Relaxed structures: P63/mmc MoS2(0001) on I4/mmm Ba2ZrS4(110)

12 cells of MoS2(0001) on 2 of Ba2ZrS4(110), with [5-1-40] along [1-1-1]; the film is strained by +4.6% and +0.9% in the plane and −0.9% along its normal. The learned potential PET-MAD placed the film on the substrate, for up to three pairs of terminations. DFT then relaxed up to 6 Å on each side of the interface, with the rest of the substrate held and the rest of the film rigid, and the same atoms of each slab alone.

The strained slab of P63/mmc MoS2(0001) alone (48 Mo and 96 S atoms), relaxed in r2SCAN+rVV10:
144
Lattice="3.5062 7.8818 0 -10.5185 7.8818 0 0 0 34.56" pbc="T T F"
S -1.206 2.192 6.55
S -3.836 4.163 6.55
S -0.914 5.476 6.55
S -6.466 6.133 6.55
S 2.008 6.79 6.55
S -3.544 7.447 6.55
S -9.095 8.104 6.55
S -0.622 8.76 6.55
S -6.173 9.417 6.55
S -3.252 10.731 6.55
S -8.803 11.388 6.55
S -5.881 12.701 6.55
Mo 0.649 1.966 8.077
Mo -1.98 3.936 8.077
Mo 0.941 5.25 8.077
Mo -4.61 5.907 8.077
Mo -1.688 7.22 8.077
Mo -7.24 7.877 8.078
Mo 1.234 8.534 8.077
Mo -4.318 9.191 8.078
Mo -1.396 10.504 8.078
Mo -6.947 11.161 8.077
Mo -4.026 12.475 8.078
Mo -6.655 14.445 8.077
S -1.206 2.192 9.605
S -3.836 4.163 9.605
S -0.914 5.476 9.605
S -6.465 6.133 9.605
S 2.008 6.79 9.605
S -3.544 7.447 9.605
S -9.095 8.104 9.605
S -0.622 8.76 9.605
S -6.173 9.417 9.605
S -3.251 10.731 9.605
S -8.803 11.388 9.605
S -5.881 12.701 9.605
S 0.653 1.948 12.673
S -1.976 3.919 12.673
S 0.946 5.232 12.673
S -4.606 5.889 12.673
S -1.684 7.203 12.673
S -7.236 7.86 12.673
S 1.238 8.517 12.673
S -4.314 9.173 12.673
S -1.392 10.487 12.673
S -6.943 11.144 12.673
S -4.022 12.457 12.673
S -6.651 14.428 12.673
Mo -1.203 2.176 14.206
Mo -3.833 4.146 14.206
Mo -0.911 5.46 14.206
Mo -6.462 6.117 14.206
Mo 2.011 6.774 14.206
Mo -3.541 7.431 14.206
Mo -9.092 8.087 14.206
Mo -0.619 8.744 14.206
Mo -6.17 9.401 14.206
Mo -3.248 10.715 14.206
Mo -8.8 11.371 14.206
Mo -5.878 12.685 14.206
S 0.652 1.948 15.739
S -1.977 3.919 15.739
S 0.945 5.232 15.739
S -4.607 5.889 15.739
S -1.685 7.203 15.739
S -7.237 7.859 15.739
S 1.237 8.516 15.739
S -4.315 9.173 15.739
S -1.393 10.487 15.739
S -6.944 11.144 15.739
S -4.022 12.457 15.739
S -6.652 14.428 15.739
S -1.205 2.18 18.817
S -3.835 4.151 18.817
S -0.913 5.464 18.817
S -6.464 6.121 18.817
S 2.009 6.778 18.817
S -3.542 7.435 18.817
S -9.094 8.091 18.817
S -0.621 8.748 18.817
S -6.172 9.405 18.817
S -3.25 10.719 18.817
S -8.802 11.376 18.817
S -5.88 12.689 18.817
Mo 0.651 1.952 20.35
Mo -1.978 3.923 20.35
Mo 0.944 5.237 20.35
Mo -4.608 5.893 20.35
Mo -1.686 7.207 20.35
Mo -7.237 7.864 20.35
Mo 1.236 8.521 20.35
Mo -4.315 9.178 20.35
Mo -1.394 10.491 20.35
Mo -6.945 11.148 20.35
Mo -4.023 12.462 20.35
Mo -6.653 14.432 20.35
S -1.204 2.178 21.885
S -3.834 4.149 21.885
S -0.912 5.462 21.885
S -6.464 6.119 21.885
S 2.01 6.776 21.885
S -3.542 7.433 21.885
S -9.093 8.09 21.885
S -0.62 8.747 21.885
S -6.171 9.403 21.885
S -3.25 10.717 21.885
S -8.801 11.374 21.885
S -5.879 12.688 21.885
S 0.652 1.942 24.934
S -1.977 3.913 24.934
S 0.945 5.226 24.934
S -4.607 5.883 24.934
S -1.685 7.197 24.934
S -7.236 7.853 24.934
S 1.237 8.51 24.934
S -4.315 9.167 24.934
S -1.393 10.481 24.934
S -6.944 11.137 24.934
S -4.022 12.451 24.934
S -6.652 14.422 24.934
Mo -1.203 2.168 26.468
Mo -3.833 4.138 26.468
Mo -0.911 5.452 26.468
Mo -6.463 6.109 26.468
Mo 2.011 6.765 26.468
Mo -3.541 7.422 26.468
Mo -9.092 8.079 26.468
Mo -0.619 8.736 26.468
Mo -6.17 9.393 26.468
Mo -3.249 10.706 26.468
Mo -8.8 11.363 26.468
Mo -5.878 12.677 26.468
S 0.653 1.941 28
S -1.977 3.911 28
S 0.945 5.225 28
S -4.606 5.882 28
S -1.685 7.195 28
S -7.236 7.852 28
S 1.237 8.509 28
S -4.314 9.166 28
S -1.393 10.479 28
S -6.944 11.136 28
S -4.022 12.45 28
S -6.652 14.42 28
